Relaxed crystal structures

Cs2B12Br12 (R-3), relaxed in r2SCAN+rVV10:
{"group": "R-3", "cell": {"a": 9.825, "c": 46.435}, "sites": [["Cs", "6c", 0, 0, 0.127], ["Cs", "6c", 0, 0, 0.2873], ["B", "18f", 0.0215, 0.114, 0.5291], ["B", "18f", 0.0339, 0.9163, 0.9711], ["B", "18f", 0.0356, 0.1837, 0.493], ["B", "18f", 0.0547, 0.8641, 0.0069], ["Br", "18f", 0.0159, 0.7441, 0.1833], ["Br", "18f", 0.0408, 0.2586, 0.6508], ["Br", "18f", 0.043, 0.2443, 0.5623], ["Br", "18f", 0.0711, 0.8191, 0.9376]]}

Cs2CaGeBr6 (R-3), relaxed in r2SCAN+rVV10:
{"group": "R-3", "cell": {"a": 7.93, "c": 19.257}, "sites": [["Cs", "6c", 0, 0, 0.2502], ["Ca", "3a", 0, 0, 0], ["Ge", "3b", 0, 0, 0.5], ["Br", "18f", 0.0044, 0.4754, 0.249]]}

Cs2MgGeBr6 (P63mc), relaxed in r2SCAN+rVV10:
{"group": "P6_3mc", "cell": {"a": 7.689, "c": 12.865}, "sites": [["Cs", "2a", 0, 0, 0.01], ["Cs", "2b", "1/3", "2/3", 0.2562], ["Ge", "2b", "1/3", "2/3", 0.629], ["Mg", "2b", "1/3", "2/3", 0.8877], ["Br", "6c", 0.5041, -0.5041, 0.5022], ["Br", "6c", 0.1714, -0.1714, 0.76]]}

Cs4GeBr3Cl3 (R3c), relaxed in r2SCAN+rVV10:
{"group": "R3c", "cell": {"a": 13.257, "c": 16.891}, "sites": [["Cs", "6a", 0, 0, 0.245], ["Cs", "18b", 0.3851, 0.0017, 0.2404], ["Ge", "6a", 0, 0, -0.0021], ["Cl", "18b", 0.1663, 0.0266, 0.0798], ["Br", "18b", -0.2102, -0.0352, -0.1145]]}

Cs4GeBr6 (R-3c), no spin, relaxed in r2SCAN+rVV10:
{"group": "R-3c", "cell": {"a": 13.378, "c": 17.118}, "sites": [["Cs", "6a", 0, 0, 0.25], ["Cs", "18e", 0.371, 0, 0.25], ["Ge", "6b", 0, 0, 0], ["Br", "36f", 0.0247, 0.1851, 0.4039]]}

Cs4GeI3Br3 (R3c), relaxed in r2SCAN+rVV10:
{"group": "R3c", "cell": {"a": 13.904, "c": 17.814}, "sites": [["Cs", "6a", 0, 0, 0.245], ["Cs", "18b", 0.3821, -0.0049, 0.2528], ["Ge", "6a", 0, 0, 0.0042], ["Br", "18b", 0.174, 0.0275, 0.0897], ["I", "18b", -0.2015, -0.0353, -0.1036]]}

Cs2CaGeBr6 (P63mc), relaxed in r2SCAN+rVV10:
{"group": "P6_3mc", "cell": {"a": 7.829, "c": 13.27}, "sites": [["Cs", "2a", 0, 0, 0.005], ["Cs", "2b", "1/3", "2/3", 0.2489], ["Ge", "2b", "1/3", "2/3", 0.6218], ["Ca", "2b", "1/3", "2/3", 0.8784], ["Br", "6c", 0.4978, -0.4978, 0.5016], ["Br", "6c", 0.1654, -0.1654, 0.7472]]}

Cs3MgGe2Br9 (R3m), relaxed in r2SCAN:
{"group": "R3m", "cell": {"a": 7.798, "c": 30.226}, "sites": [["Cs", "3a", 0, 0, 0], ["Cs", "3a", 0, 0, 0.2281], ["Cs", "3a", 0, 0, 0.7674], ["Ge", "3a", 0, 0, 0.3896], ["Ge", "3a", 0, 0, 0.5045], ["Mg", "3a", 0, 0, 0.6159], ["Br", "9b", 0.1708, -0.1708, 0.3284], ["Br", "9b", -0.164, 0.164, 0.4393], ["Br", "9b", 0.1589, -0.1589, 0.5572]]}

Cs4GeBr3Cl3 (R3c), relaxed in r2SCAN:
{"group": "R3c", "cell": {"a": 13.559, "c": 17.035}, "sites": [["Cs", "6a", 0, 0, 0.245], ["Cs", "18b", 0.3919, 0.0041, 0.2369], ["Ge", "6a", 0, 0, -0.004], ["Cl", "18b", 0.1616, 0.0285, 0.0751], ["Br", "18b", -0.216, -0.0385, -0.1204]]}

Cs2Ge2Br3Cl3 (P3m1), relaxed in r2SCAN+rVV10:
{"group": "P3m1", "cell": {"a": 7.444, "c": 7.13}, "sites": [["Cs", "1c", "2/3", "1/3", 0.16], ["Cs", "1b", "1/3", "2/3", 0.7043], ["Ge", "1a", 0, 0, -0.0596], ["Ge", "1a", 0, 0, 0.4341], ["Cl", "3d", 0.1626, -0.1626, 0.1112], ["Br", "3d", -0.1709, 0.1709, 0.6151]]}

Cs2Ge2Br3Cl3 (P1), relaxed in r2SCAN:
{"group": "P1", "cell": {"a": 7.426, "b": 7.523, "c": 7.788, "alpha": 88.72, "beta": 90.15, "gamma": 120.02}, "sites": [["Cs", "1a", 0.6667, 0.3333, 0.24], ["Cs", "1a", 0.3283, 0.6731, 0.7525], ["Ge", "1a", 0.0088, 0.0016, -0.029], ["Ge", "1a", -0.0092, 0.0072, 0.4698], ["Br", "1a", 0.1692, 0.8321, 0.164], ["Cl", "1a", 0.158, 0.3163, 0.1169], ["Cl", "1a", 0.685, 0.8454, 0.1115], ["Br", "1a", 0.8314, 0.1731, 0.6564], ["Br", "1a", 0.8243, 0.6673, 0.6346], ["Cl", "1a", 0.3129, 0.1583, 0.6059]]}

Cs2Ge2Br3Cl3 (P1), relaxed in r2SCAN+rVV10:
{"group": "P1", "cell": {"a": 7.413, "b": 7.49, "c": 7.07, "alpha": 86.1, "beta": 91.21, "gamma": 120.42}, "sites": [["Cs", "1a", 0.6667, 0.3333, 0.23], ["Cs", "1a", 0.3326, 0.6703, 0.7468], ["Ge", "1a", 0.0028, -0.0006, 0.0038], ["Ge", "1a", 0.0011, -0.0039, 0.5014], ["Br", "1a", 0.1756, 0.8214, 0.218], ["Cl", "1a", 0.1602, 0.3196, 0.1635], ["Cl", "1a", 0.6755, 0.8355, 0.1663], ["Br", "1a", 0.8338, 0.1713, 0.6842], ["Br", "1a", 0.8221, 0.6504, 0.7096], ["Cl", "1a", 0.326, 0.1609, 0.6564]]}

CsGeBr3 (Cmc21), relaxed in r2SCAN:
{"group": "Cmc2_1", "cell": {"a": 7.755, "b": 12.93, "c": 7.708}, "sites": [["Cs", "4a", 0, 0.6731, 0.245], ["Ge", "4a", 0, -0.0145, -0.039], ["Br", "4a", 0, 0.1761, 0.2779], ["Br", "8b", 0.2505, -0.0789, 0.1474]]}

CsGeBr2Cl (Cmc21), relaxed in r2SCAN+rVV10:
{"group": "Cmc2_1", "cell": {"a": 7.561, "b": 13.132, "c": 6.874}, "sites": [["Cs", "4a", 0, 0.6608, 0.245], ["Ge", "4a", 0, -0.0238, 0.0247], ["Cl", "4a", 0, 0.1661, 0.3164], ["Br", "8b", 0.2578, -0.0944, 0.2315]]}
